Relaxed structures from a DFT study of an ordered monolayer of the thiol C18H38S (R-SH → RS* + ½ H2, R = octadecyl) on bare Cu(111)

They can include metastable forms, forms that only their symmetry keeps from distorting, and reference structures, such as a clean host or a free molecule. Many lattices were held, and may come from another functional. Learned potentials proposed many of the starting structures, and made any amorphous part.

A slab (36 C, 28 Cu, 74 H and 2 S atoms), relaxed in rev-vdW-DF2 with the first 14 atoms held:
140
Lattice="-6.2938 6.5407 0 -3.7763 -2.1802 0 0 0 48" pbc="T T F"
Cu -3.776 -0.727 1
Cu -1.259 -0.727 1
Cu -5.035 1.453 1
Cu -2.518 1.453 1
Cu -8.811 3.634 1
Cu -6.294 3.634 1
Cu -3.776 3.634 1
Cu -2.518 -1.453 3.055
Cu -6.294 0.727 3.055
Cu -3.776 0.727 3.055
Cu -1.259 0.727 3.055
Cu -7.553 2.907 3.055
Cu -5.035 2.907 3.055
Cu -6.294 5.087 3.055
Cu -5.05 0.004 5.133
Cu -7.55 4.355 5.143
Cu -5.025 4.364 5.11
Cu -6.298 6.525 5.145
Cu -2.5 0.009 5.189
Cu -6.274 2.194 5.164
Cu -3.779 2.152 5.175
Cu -3.796 -0.745 7.153
Cu -8.775 3.622 7.197
Cu -6.271 3.645 7.24
Cu -3.783 3.643 7.157
Cu -1.318 -0.736 7.303
Cu -2.525 1.418 7.314
Cu -5.031 1.468 7.304
S -6.327 5.157 9.078
S -5.872 0.476 9.182
H -3.726 -0.612 9.662
H -7.108 2.965 9.854
C -4.493 -0.107 10.277
C -6.762 3.878 10.361
H -4.039 0.81 10.688
H -4.755 3.163 10.705
H -1.622 0.228 10.912
H -7.614 4.314 10.909
C -5.592 3.592 11.288
C -1.232 1.153 11.373
H -5.222 4.536 11.728
H -2.082 1.634 11.892
H -9.354 4.72 11.862
H -6.35 1.681 11.955
C -3.919 -1.367 12.393
C -6.009 2.631 12.406
H -3.541 -0.433 12.849
H -4.023 1.931 12.911
H -6.888 3.05 12.934
H -7.239 5.45 13.044
C -4.906 2.357 13.427
C -0.61 -0.138 13.495
H -4.566 3.314 13.867
H -1.501 0.29 13.995
H -8.707 3.527 14.043
H -5.668 0.448 14.107
C -5.345 1.411 14.545
C -9.604 3.941 14.543
H -2.986 -1.646 15.001
H -6.243 1.83 15.042
H -3.364 0.744 15.102
H -6.588 4.199 15.186
C -4.267 1.154 15.597
C -6.278 5.159 15.642
H -3.953 2.115 16.046
H -7.185 5.564 16.134
H -8.075 2.315 16.206
H -5.021 -0.767 16.25
C -4.713 0.196 16.701
C -5.206 4.898 16.699
H -5.62 0.601 17.191
H -8.674 3.678 17.155
H -2.732 -0.462 17.27
H -5.956 2.971 17.341
C -3.642 -0.061 17.76
C -5.652 3.933 17.797
H -3.337 0.9 18.217
H -6.562 4.334 18.287
H -0.615 0.192 18.4
H -3.67 3.28 18.368
C -4.088 -1.027 18.857
C -4.582 3.678 18.858
H -4.999 -0.628 19.347
H -8.056 2.459 19.315
H -8.401 4.859 19.429
H -5.328 1.749 19.496
C -3.019 -1.284 19.919
C -5.027 2.711 19.954
H -2.717 -0.323 20.377
H -5.939 3.108 20.443
H -3.046 2.057 20.527
H -6.284 5.507 20.555
C -3.958 2.456 21.016
C -9.759 4.289 21.014
H -0.602 0.325 21.502
H -3.655 3.419 21.472
H -7.779 3.635 21.589
H -4.704 0.528 21.658
C -4.404 1.491 22.114
C -8.691 4.034 22.076
H -8.39 4.996 22.534
H -5.316 1.89 22.601
H -2.423 0.84 22.69
H -5.659 4.284 22.716
C -3.335 1.241 23.177
C -5.362 5.248 23.173
H -3.032 2.205 23.628
H -6.277 5.644 23.657
H -4.08 -0.685 23.832
H -7.16 2.419 23.759
C -8.074 2.82 24.241
C -3.779 0.281 24.281
H -7.776 3.785 24.693
H -4.69 0.683 24.767
H -1.8 -0.373 24.855
H -5.041 3.072 24.89
C -2.706 0.039 25.342
C -4.751 4.041 25.341
H -2.396 1.009 25.777
H -5.671 4.44 25.812
H -3.459 -1.871 26.032
H -6.556 1.217 25.959
C -3.699 3.806 26.424
C -3.147 -0.901 26.464
H -7.181 2.596 26.866
H -4.049 -0.485 26.955
H -7.468 4.967 27.023
H -4.439 1.888 27.088
C -2.063 -1.134 27.516
C -4.167 2.863 27.532
H -1.733 -0.16 27.918
H -5.099 3.261 27.976
H -2.192 2.237 28.224
H -9.12 3.515 28.303
C -3.128 2.654 28.634
C -8.8 4.505 28.668
H -6.651 1.427 29.128
H -3.358 -1.592 29.212
H -3.492 1.96 29.408
H -7.986 4.348 29.394

A slab (36 C, 28 Cu, 74 H and 2 S atoms), relaxed in rev-vdW-DF2 with the first 14 atoms held:
140
Lattice="-6.2938 6.5407 0 -3.7763 -2.1802 0 0 0 48" pbc="T T F"
Cu -3.776 -0.727 1
Cu -1.259 -0.727 1
Cu -5.035 1.453 1
Cu -2.518 1.453 1
Cu -8.811 3.634 1
Cu -6.294 3.634 1
Cu -3.776 3.634 1
Cu -2.518 -1.453 3.055
Cu -6.294 0.727 3.055
Cu -3.776 0.727 3.055
Cu -1.259 0.727 3.055
Cu -7.553 2.907 3.055
Cu -5.035 2.907 3.055
Cu -6.294 5.087 3.055
Cu -5.042 0.007 5.113
Cu -7.544 4.358 5.137
Cu -6.289 6.521 5.137
Cu -2.498 0.006 5.16
Cu -6.297 2.186 5.194
Cu -3.798 2.172 5.157
Cu -5.019 4.348 5.17
Cu -3.777 -0.734 7.153
Cu -2.519 1.453 7.203
Cu -8.777 3.649 7.182
Cu -1.315 -0.689 7.275
Cu -5.005 1.408 7.277
Cu -6.295 3.626 7.264
Cu -3.804 3.599 7.294
S -6.463 5.063 9.056
S -6.254 1.092 9.168
H -1.478 1.15 9.845
H -3.261 1.119 10.012
C -2.354 1.723 10.193
H -7.678 3.296 10.198
C -7.272 4.263 10.526
H -8.109 4.92 10.818
H -5.416 3.475 11.263
C -6.25 4.099 11.64
C -2.212 2.102 11.664
H -5.202 0.695 11.767
H -5.817 5.083 11.898
H -3.151 2.567 12.018
H -0.911 0.455 12.184
H -2.63 0.118 12.452
C -1.855 0.905 12.55
H -7.28 2.475 12.629
C -6.851 3.457 12.892
H -7.696 4.076 13.255
H -4.989 2.662 13.647
C -1.698 1.293 14.02
C -5.83 3.284 14.016
H -4.754 -0.047 14.1
H -5.39 4.267 14.267
H -2.661 1.685 14.401
H -6.559 6.296 14.533
H -1.949 -0.695 14.845
C -1.23 0.146 14.915
H -6.838 1.664 15.031
C -6.406 2.649 15.28
H -7.249 3.268 15.649
H -4.533 1.866 16.025
H -4.148 -0.765 16.445
C -1.068 0.554 16.379
C -5.376 2.484 16.397
H -4.941 3.47 16.644
H -2.039 0.921 16.765
H -5.882 5.602 16.894
H -7.551 5.104 17.204
C -6.857 5.965 17.275
H -6.369 0.86 17.423
C -5.938 1.848 17.667
H -6.782 2.464 18.04
H -4.059 1.072 18.404
C -0.417 -0.168 18.741
H -3.494 -1.491 18.818
C -4.902 1.689 18.778
H -4.47 2.677 19.022
H -1.392 0.2 19.116
H -5.246 4.869 19.272
H -6.922 4.379 19.554
C -6.224 5.237 19.64
H -5.891 0.065 19.81
C -5.459 1.053 20.052
H -6.301 1.67 20.426
H -3.577 0.279 20.786
C -6.099 5.635 21.11
C -4.42 0.894 21.162
H -9.159 4.296 21.206
H -3.99 1.882 21.406
H -7.073 6.023 21.467
H -4.678 4.099 21.667
H -6.37 3.642 21.905
C -5.658 4.484 22.014
H -1.637 1.452 22.191
C -4.979 0.259 22.434
H -5.821 0.876 22.808
H -3.102 -0.522 23.175
C -3.944 0.097 23.547
C -5.559 4.872 23.488
H -8.602 3.516 23.606
H -3.513 1.084 23.792
H -6.532 5.282 23.823
H -4.188 3.301 24.068
H -5.895 2.882 24.268
C -5.165 3.707 24.395
H -1.17 0.658 24.574
C -4.511 -0.536 24.817
H -5.353 0.085 25.185
H -2.642 -1.323 25.575
C -3.483 -0.696 25.937
C -5.087 4.086 25.874
H -8.125 2.723 26.006
H -3.046 0.29 26.176
H -6.062 4.502 26.197
H -3.741 2.495 26.45
H -5.453 2.098 26.647
C -4.713 2.913 26.779
H -0.721 -0.122 26.971
C -4.063 -1.314 27.208
H -4.908 -0.687 27.558
H -8.502 4.442 28.001
C -3.05 -1.462 28.342
C -4.629 3.284 28.259
H -7.665 1.919 28.391
H -2.61 -0.475 28.572
H -5.601 3.7 28.59
H -3.287 1.685 28.808
H -4.996 1.298 29.028
C -4.25 2.105 29.156
H -6.589 5.669 29.384
C -3.648 -2.058 29.616
H -0.727 0.747 29.94
H -8.074 3.738 30.464
C -4.142 2.48 30.633
H -3.37 3.252 30.79
C -8.939 4.356 30.761
H -5.096 2.885 31.011
H -2.259 -1.198 31.066
H -3.876 1.61 31.254
H -9.394 3.885 31.647

A slab (36 C, 28 Cu, 74 H and 2 S atoms), relaxed in rev-vdW-DF2 with the first 14 atoms held:
140
Lattice="-6.2938 6.5407 0 -3.7763 -2.1802 0 0 0 48" pbc="T T F"
Cu -3.776 -0.727 1
Cu -1.259 -0.727 1
Cu -5.035 1.453 1
Cu -2.518 1.453 1
Cu -8.811 3.634 1
Cu -6.294 3.634 1
Cu -3.776 3.634 1
Cu -2.518 -1.453 3.055
Cu -6.294 0.727 3.055
Cu -3.776 0.727 3.055
Cu -1.259 0.727 3.055
Cu -7.553 2.907 3.055
Cu -5.035 2.907 3.055
Cu -6.294 5.087 3.055
Cu -3.777 -2.17 5.134
Cu -2.507 -0.004 5.146
Cu -5.032 4.349 5.118
Cu -5.026 0.002 5.182
Cu -6.307 2.157 5.154
Cu -3.781 2.173 5.174
Cu -7.526 4.363 5.169
Cu -3.69 -0.731 7.215
Cu -2.584 1.463 7.223
Cu -8.79 3.617 7.165
Cu -6.276 3.61 7.24
Cu -5.095 1.406 7.278
Cu -3.812 3.666 7.264
Cu -7.5 5.733 7.257
S -1.274 0.719 8.925
S -4.838 2.693 9.156
H -6.951 3.819 9.768
C -6.264 3.121 10.281
H -6.802 2.172 10.436
C -1.559 0.321 10.711
H -2.423 -0.366 10.752
H -0.657 -0.219 11.045
H -2.745 2.046 11.217
H -4.775 0.143 11.304
H -5.296 4.698 11.387
C -1.791 1.584 11.531
C -5.743 3.707 11.587
H -4.921 3.071 11.97
H -7.678 4.417 12.28
C -6.823 3.829 12.668
H -7.222 2.825 12.897
C -1.804 1.277 13.03
H -2.563 0.498 13.243
H -0.829 0.837 13.321
H -5.136 1.122 13.663
H -3.085 2.902 13.657
H -5.892 5.475 13.717
C -5.86 0.318 13.905
C -6.301 4.475 13.951
H -5.444 3.882 14.333
H -8.211 5.19 14.677
C -7.352 4.601 15.055
H -7.751 3.6 15.297
C -5.796 0.003 15.398
H -2.71 1.345 15.623
H -4.781 -0.364 15.652
H -7.162 1.549 16.04
H -5.46 2.034 16.076
H -6.408 6.252 16.085
C -6.145 1.19 16.294
C -6.815 5.254 16.329
H -5.956 4.662 16.705
H -2.424 -0.565 17.066
C -7.856 5.387 17.44
H -8.257 4.388 17.689
C -6.088 0.857 17.784
H -2.967 2.166 17.986
H -5.063 0.534 18.051
H -7.53 2.34 18.403
H -0.614 0.502 18.459
H -5.85 2.89 18.494
C -1.017 -0.497 18.708
C -6.507 2.017 18.683
H -6.449 5.454 19.08
H -2.914 0.226 19.459
C -2.049 -0.363 19.827
H -2.449 -1.362 20.079
C -6.481 1.672 20.171
H -3.339 2.961 20.349
H -5.453 1.376 20.462
H -4.871 -0.888 20.838
H -7.979 3.11 20.766
H -6.318 3.705 20.901
C -1.496 0.295 21.09
C -6.955 2.813 21.068
H -0.632 -0.296 21.457
H -3.386 1.02 21.851
C -2.522 0.428 22.215
H -2.924 -0.57 22.465
C -6.954 2.457 22.553
H -3.797 3.732 22.711
H -5.927 2.18 22.865
H -8.494 3.86 23.129
H -5.341 -0.099 23.227
H -6.848 4.486 23.304
C -7.47 3.581 23.45
C -1.964 1.082 23.478
H -1.098 0.491 23.84
H -3.854 1.804 24.244
C -2.989 1.21 24.604
H -3.39 0.211 24.849
C -7.491 3.21 24.931
H -4.322 4.473 25.068
H -6.465 2.946 25.257
H -9.063 4.579 25.507
H -5.81 0.679 25.627
H -7.43 5.232 25.706
C -8.038 4.314 25.834
C -2.431 1.857 25.87
H -1.563 1.266 26.228
H -4.321 2.571 26.643
C -3.456 1.974 26.997
H -3.856 0.971 27.232
C -8.063 3.923 27.311
H -8.662 2.998 27.432
H -7.036 3.664 27.637
H -3.362 -1.282 27.913
H -6.279 1.431 28.043
H -1.739 -0.603 28.104
C -8.623 5.008 28.229
C -2.899 2.605 28.273
H -2.032 2.01 28.624
H -4.783 3.319 29.052
C -3.928 2.706 29.399
H -4.338 1.703 29.602
C -8.629 4.606 29.704
H -9.212 3.673 29.824
H -7.596 4.36 30.015
H -3.943 -0.608 30.346
H -2.316 0.081 30.541
H -6.756 2.135 30.532
C -2.902 -0.85 30.619
C -3.368 3.297 30.692
H -6.315 0.504 31.082
H -4.139 3.351 31.477
H -2.897 -1.163 31.674

A slab (18 C, 16 Cu, 37 H and 1 S atoms), relaxed in rev-vdW-DF2 with the first 8 atoms held:
72
Lattice="5.035 0 0 2.5175 4.3604 0 0 0 48" pbc="T T F"
Cu 2.518 1.453 1
Cu 5.035 1.453 1
Cu 3.776 3.634 1
Cu 6.294 3.634 1
Cu 1.259 0.727 3.055
Cu 3.776 0.727 3.055
Cu 2.518 2.907 3.055
Cu 5.035 2.907 3.055
Cu 2.52 0.013 5.125
Cu 5.037 0.01 5.119
Cu 1.263 2.169 5.121
Cu 3.78 2.166 5.178
Cu 3.779 3.647 7.15
Cu 6.291 3.652 7.123
Cu 2.542 1.489 7.307
Cu 5.024 1.467 7.292
S 1.259 1.341 9.198
H 6.291 3.789 9.414
C 6.044 2.948 10.09
H 4.965 3.017 10.309
H 2.913 2.998 11.105
H 4.288 0.849 11.383
C 1.838 3.053 11.359
H 1.623 2.199 12.027
C 4.055 0.014 12.071
H 2.967 0.08 12.267
H 0.871 0.159 13.189
C 4.816 0.205 13.381
H 4.693 2.364 13.377
C 4.473 1.526 14.066
H 7.113 3.724 14.067
H 3.379 1.568 14.244
H 1.265 1.707 15.214
C 5.206 1.751 15.386
H 5.078 3.909 15.351
C 4.85 3.079 16.048
H 4.979 0.919 16.081
H 3.756 3.122 16.216
H 6.668 3.27 17.207
H 2.933 1.114 17.326
C 5.573 3.316 17.372
C 2.699 0.287 18.025
H 5.342 2.489 18.071
H 1.604 0.334 18.187
H 4.512 0.478 19.19
H 3.296 2.684 19.307
C 3.416 0.525 19.351
C 3.059 1.857 20.004
H 5.699 4.059 20.05
H 1.963 1.905 20.163
H 4.869 2.043 21.177
C 3.772 2.092 21.333
H 3.657 4.252 21.294
H 3.533 1.264 22.029
C 3.413 3.423 21.987
H 2.316 3.472 22.136
H 5.211 3.608 23.178
H 1.485 1.454 23.294
C 4.114 3.654 23.324
C 1.225 0.623 23.978
H 3.869 2.823 24.014
H 5.16 0.672 24.101
H 2.993 0.803 25.219
C 1.892 0.854 25.334
H 1.789 3.012 25.29
H 1.622 0.029 26.022
C 1.51 2.188 25.973
H 5.444 2.239 26.07
C 2.156 2.41 27.34
H 3.257 2.376 27.27
H 6.912 3.387 27.768
H 1.847 1.628 28.055

A slab (18 C, 16 Cu, 37 H and 1 S atoms), relaxed in rev-vdW-DF2 with the first 8 atoms held:
72
Lattice="-2.5175 4.3604 0 -3.7763 -2.1802 0 0 0 48" pbc="T T F"
Cu -3.776 -0.727 1
Cu -1.259 -0.727 1
Cu -5.035 1.453 1
Cu -2.518 1.453 1
Cu -2.517 -1.454 3.055
Cu -3.776 0.727 3.055
Cu -1.259 0.727 3.055
Cu -2.517 2.907 3.055
Cu -5.006 0.031 5.141
Cu -2.479 -0.002 5.128
Cu -3.761 2.195 5.135
Cu -6.271 2.165 5.169
Cu -2.461 1.457 7.138
Cu -3.747 -0.705 7.153
Cu -4.979 1.449 7.306
Cu -3.719 3.664 7.311
S -4.359 2.556 9.215
H -2.144 1.504 9.353
C -3.009 1.592 10.043
H -3.399 0.574 10.199
H -2.098 3.201 11.161
H -0.674 1.102 11.319
C -2.54 2.206 11.353
C -1.517 1.276 12.017
H -3.402 2.366 12.028
H -1.981 0.283 12.17
H -4.273 0.596 13.205
H -2.921 -1.533 13.291
C -4.754 -0.389 13.351
C -3.759 -1.354 13.993
H -1.821 1.968 14.047
H -0.469 -0.159 14.135
H -2.716 0.116 15.195
C -3.204 -0.868 15.332
H -3.89 2.341 15.265
H -4.043 -0.691 16.034
C -4.731 2.517 15.965
H -5.22 1.532 16.097
H -1.17 -0.385 17.178
H -2.349 1.837 17.241
C -4.178 2.992 17.308
C -3.191 2.012 17.94
H -2.501 -1.194 18.008
H -3.682 1.027 18.068
H -0.812 1.33 19.221
H -2.152 3.468 19.159
C -2.642 2.483 19.286
C -1.655 1.504 19.918
H -2.145 0.519 20.046
H -3.484 2.657 19.984
H -4.396 0.781 21.139
H -3.054 -1.354 21.209
C -4.886 -0.204 21.265
C -3.901 -1.183 21.902
H -0.615 0.012 22.024
H -1.954 2.15 21.961
H -2.872 0.272 23.132
H -4.045 2.504 23.204
C -3.363 -0.713 23.253
H -4.211 -0.542 23.944
C -4.9 2.665 23.891
H -5.389 1.678 23.994
H -1.364 -0.26 25.158
H -2.539 1.976 25.191
C -4.374 3.113 25.255
H -2.709 -1.092 25.944
C -3.395 2.118 25.878
H -3.883 1.13 25.956
H -2.381 3.527 27.201
C -2.887 2.549 27.252
H -2.17 1.822 27.666
H -3.719 2.644 27.97

A slab (18 C, 16 Cu, 37 H and 1 S atoms), relaxed in rev-vdW-DF2 with the first 8 atoms held:
72
Lattice="-2.5175 4.3604 0 -3.7763 -2.1802 0 0 0 48" pbc="T T F"
Cu -3.776 -0.727 1
Cu -1.259 -0.727 1
Cu -5.035 1.453 1
Cu -2.518 1.453 1
Cu -2.517 -1.454 3.055
Cu -3.776 0.727 3.055
Cu -1.259 0.727 3.055
Cu -2.517 2.907 3.055
Cu -3.765 -2.171 5.145
Cu -2.511 0.005 5.137
Cu -3.769 2.19 5.135
Cu -5.002 0.022 5.168
Cu -1.255 -0.721 7.168
Cu -2.499 1.468 7.166
Cu -3.759 -0.683 7.294
Cu -4.987 1.456 7.287
S -6.019 2.329 9.113
H -1.986 -0.495 10.235
H -3.179 1.777 10.199
C -4.981 2.919 10.527
C -3.951 1.896 10.984
H -4.433 0.908 11.106
H -3.191 -1.235 11.33
H -1.494 1.171 12.151
H -2.82 3.318 12.163
C -3.312 2.338 12.305
C -2.306 1.345 12.884
H -2.797 0.365 13.027
H -4.112 2.512 13.052
H -3.673 -1.539 14.129
H -4.994 0.611 14.074
C -1.716 1.813 14.214
C -0.73 0.826 14.836
H -2.541 2.001 14.93
H -1.227 -0.153 14.972
H -3.444 0.099 16.039
H -4.634 2.315 16.1
C -3.939 -0.882 16.174
C -5.471 2.496 16.803
H -0.998 1.482 16.88
H -2.189 3.694 16.937
H -1.899 -0.41 18.011
H -3.088 1.806 18.077
C -4.911 2.969 18.144
H -3.231 -1.21 18.846
C -3.928 1.987 18.777
H -4.422 1.005 18.907
H -2.879 3.441 19.99
H -1.548 1.298 20.062
C -3.374 2.459 20.12
C -2.393 1.477 20.758
H -4.215 2.639 20.819
H -2.887 0.495 20.886
H -5.129 0.754 21.976
H -3.794 -1.384 22.065
C -1.848 1.951 22.104
C -0.87 0.973 22.751
H -2.694 2.132 22.796
H -1.363 -0.011 22.875
H -3.626 0.253 23.98
C -4.121 -0.73 24.104
H -4.802 2.485 24.1
C -3.151 -1.705 24.769
H -1.201 1.632 24.782
H -2.382 3.85 24.881
H -2.165 -0.242 26.017
C -2.651 -1.229 26.134
H -3.321 1.974 26.15
H -3.519 -1.062 26.799
C -4.198 2.155 26.793
H -4.679 1.18 26.973
H -3.832 2.533 27.76

A slab (18 C, 20 Cu, 37 H and 1 S atoms), relaxed in rev-vdW-DF2 with the first 10 atoms held:
76
Lattice="-5.035 4.3604 0 -3.7763 -2.1802 0 0 0 48" pbc="T T F"
Cu -3.776 -0.727 1
Cu -1.259 -0.727 1
Cu -7.552 1.453 1
Cu -5.035 1.453 1
Cu -2.518 1.453 1
Cu -2.518 -1.453 3.055
Cu -6.294 0.727 3.055
Cu -3.776 0.727 3.055
Cu -1.259 0.727 3.055
Cu -5.035 2.907 3.055
Cu -6.291 2.161 5.118
Cu -5.034 4.351 5.126
Cu -5.04 -0.034 5.154
Cu -2.542 -0.018 5.183
Cu -3.757 2.144 5.158
Cu -7.538 1.428 7.194
Cu -5.033 1.46 7.185
Cu -6.279 3.578 7.171
Cu -3.755 -0.783 7.302
Cu -2.537 1.437 7.332
S -4.997 -0.643 9.204
H -1.685 -0.858 9.435
H -8.042 1.556 9.955
C -1.312 -0.075 10.12
C -5.03 3.865 10.749
H -5.508 1.757 10.827
H -2.095 0.078 10.883
H -3.402 -1.878 11.42
H -3.101 2.011 11.517
C -5.192 2.556 11.525
H -4.392 0.009 12.311
C -3.922 2.117 12.252
H -6.012 2.666 12.262
C -4.107 0.809 13.023
H -3.602 2.914 12.952
H -2.008 0.276 13.137
H -4.966 0.913 13.714
C -2.875 0.378 13.818
H -3.369 -1.729 13.875
H -2.598 1.18 14.53
C -3.075 -0.93 14.583
H -6.024 2.859 14.67
H -3.93 -0.82 15.278
C -6.876 2.983 15.366
H -3.628 3.066 15.446
H -1.538 -0.575 16.067
C -7.087 1.684 16.145
H -5.008 1.086 16.206
C -5.849 1.224 16.914
H -7.93 1.814 16.851
H -2.613 1.31 17.01
H -5.526 2.026 17.606
C -6.066 -0.068 17.702
H -3.987 -0.668 17.767
H -3.131 2.252 18.409
C -4.83 -0.53 18.473
H -1.581 -0.446 18.562
H -4.509 0.272 19.166
C -1.274 0.358 19.259
H -8.001 1.964 19.356
H -2.126 0.492 19.952
C -5.081 4.264 20.048
H -5.586 2.162 20.106
H -3.524 -1.479 20.756
C -5.298 2.961 20.817
H -3.212 2.399 20.938
H -6.161 3.077 21.5
C -4.078 2.51 21.619
H -4.602 0.416 21.652
H -7.572 1.124 22.337
C -4.3 1.198 22.373
H -2.206 0.587 22.493
H -5.156 1.317 23.062
C -3.076 0.724 23.157
H -3.268 -0.237 23.661
H -2.788 1.456 23.929

A slab (18 C, 20 Cu, 37 H and 1 S atoms), relaxed in rev-vdW-DF2 with the first 10 atoms held:
76
Lattice="-5.035 4.3604 0 -3.7763 -2.1802 0 0 0 48" pbc="T T F"
Cu -3.776 -0.727 1
Cu -1.259 -0.727 1
Cu -7.552 1.453 1
Cu -5.035 1.453 1
Cu -2.518 1.453 1
Cu -2.518 -1.453 3.055
Cu -6.294 0.727 3.055
Cu -3.776 0.727 3.055
Cu -1.259 0.727 3.055
Cu -5.035 2.907 3.055
Cu -5.033 -0.014 5.11
Cu -3.785 2.185 5.136
Cu -2.498 -0.027 5.151
Cu -6.321 2.168 5.195
Cu -5.039 4.328 5.154
Cu -3.773 -0.717 7.157
Cu -5.03 1.403 7.181
Cu -2.522 1.449 7.175
Cu -1.27 -0.723 7.331
Cu -7.536 1.436 7.355
H -4.19 -0.485 9.243
S -5.042 3.644 9.257
C -3.786 -1.196 9.997
H -2.73 -0.93 10.158
H -5.654 0.738 10.669
H -1.76 0.523 11.196
C -4.614 -1.058 11.269
H -4.087 1.047 11.415
C -4.99 0.411 11.494
H -4.052 -1.457 12.133
H -6.774 2.42 12.197
C -5.676 0.671 12.832
H -2.794 2.205 12.924
H -5.191 2.776 12.89
C -6.083 2.132 13.014
H -5.004 0.371 13.659
H -2.765 -0.161 13.766
C -6.733 2.414 14.368
H -1.173 0.151 14.46
H -7.635 1.781 14.484
C -2.076 -0.481 14.572
H -6.044 2.1 15.177
H -3.788 1.584 15.351
C -2.719 -0.207 15.932
H -3.622 -0.838 16.047
H -2.19 1.89 16.034
C -3.093 1.259 16.15
H -2.027 -0.53 16.735
H -4.808 3.311 16.953
C -3.725 1.522 17.516
H -4.625 0.887 17.635
H -6.979 1.44 17.621
C -4.103 2.985 17.744
H -3.025 1.198 18.312
H -0.78 0.667 18.575
C -4.721 3.241 19.118
H -2.943 -1.202 19.216
H -5.619 2.605 19.241
C -3.839 -1.838 19.355
H -4.014 2.912 19.903
H -5.559 0.185 20.17
C -4.437 -1.573 20.737
H -3.94 0.531 20.781
C -4.827 -0.112 20.947
H -1.55 -0.037 20.885
H -3.713 -1.876 21.518
H -6.536 1.909 21.685
C -5.411 0.184 22.329
H -4.939 2.29 22.322
C -5.823 1.648 22.49
H -2.512 1.71 22.508
H -4.67 -0.081 23.109
C -6.444 1.972 23.848
H -6.725 3.036 23.92
H -7.353 1.371 24.026
H -5.738 1.756 24.669

A slab (18 C, 20 Cu, 37 H and 1 S atoms), relaxed in rev-vdW-DF2 with the first 10 atoms held:
76
Lattice="-5.035 4.3604 0 -3.7763 -2.1802 0 0 0 48" pbc="T T F"
Cu -3.776 -0.727 1
Cu -1.259 -0.727 1
Cu -7.552 1.453 1
Cu -5.035 1.453 1
Cu -2.518 1.453 1
Cu -2.518 -1.453 3.055
Cu -6.294 0.727 3.055
Cu -3.776 0.727 3.055
Cu -1.259 0.727 3.055
Cu -5.035 2.907 3.055
Cu -5.017 -0.033 5.146
Cu -2.519 -0.021 5.125
Cu -3.781 2.179 5.146
Cu -6.311 2.168 5.16
Cu -5.044 4.335 5.168
Cu -1.256 -0.701 7.238
Cu -5.042 1.409 7.186
Cu -2.516 1.448 7.186
Cu -3.771 -0.722 7.273
Cu -7.582 1.358 7.3
S -7.494 2.811 9.074
H -4.647 0.626 9.754
H -0.744 0.403 10.317
C -3.629 -1.145 10.466
H -3.074 0.951 10.494
C -3.985 0.329 10.592
H -5.733 2.391 11.297
H -3.098 -1.497 11.366
C -4.669 0.619 11.932
H -5.575 -0.009 12.029
H -4.143 2.715 11.995
C -5.049 2.087 12.113
H -4 0.31 12.759
H -1.726 -0.204 12.905
C -5.691 2.36 13.475
H -0.129 0.095 13.594
H -6.594 1.728 13.588
C -1.032 -0.537 13.702
H -5.001 2.034 14.278
H -2.748 1.509 14.511
C -1.665 -0.28 15.07
H -2.565 -0.916 15.187
H -4.919 -0.363 15.176
C -2.042 1.182 15.301
H -6.001 3.753 15.865
H -3.76 3.22 16.119
C -2.659 1.441 16.674
H -3.554 0.802 16.805
H -5.925 1.362 16.763
C -6.819 0.722 16.902
H -1.949 1.123 17.463
H -3.497 -1.6 17.735
C -7.422 0.985 18.281
H -4.537 2.523 18.423
H -6.915 3.088 18.362
C -7.806 2.446 18.51
H -6.702 0.67 19.062
H -4.484 0.12 19.376
C -3.359 -1.655 19.897
H -0.472 -0.119 20.046
H -2.856 0.448 19.975
C -3.743 -0.196 20.137
H -7.665 2.388 20.668
H -5.464 1.822 21.052
C -4.305 0.058 21.535
H -3.821 2.167 21.597
H -5.187 -0.591 21.701
C -4.694 1.513 21.787
H -3.559 -0.253 22.292
H -6.39 3.538 22.733
C -5.215 1.761 23.203
H -4.75 3.891 23.31
H -6.082 1.1 23.392
C -5.612 3.217 23.445
H -4.44 1.459 23.931
H -6.004 3.371 24.463
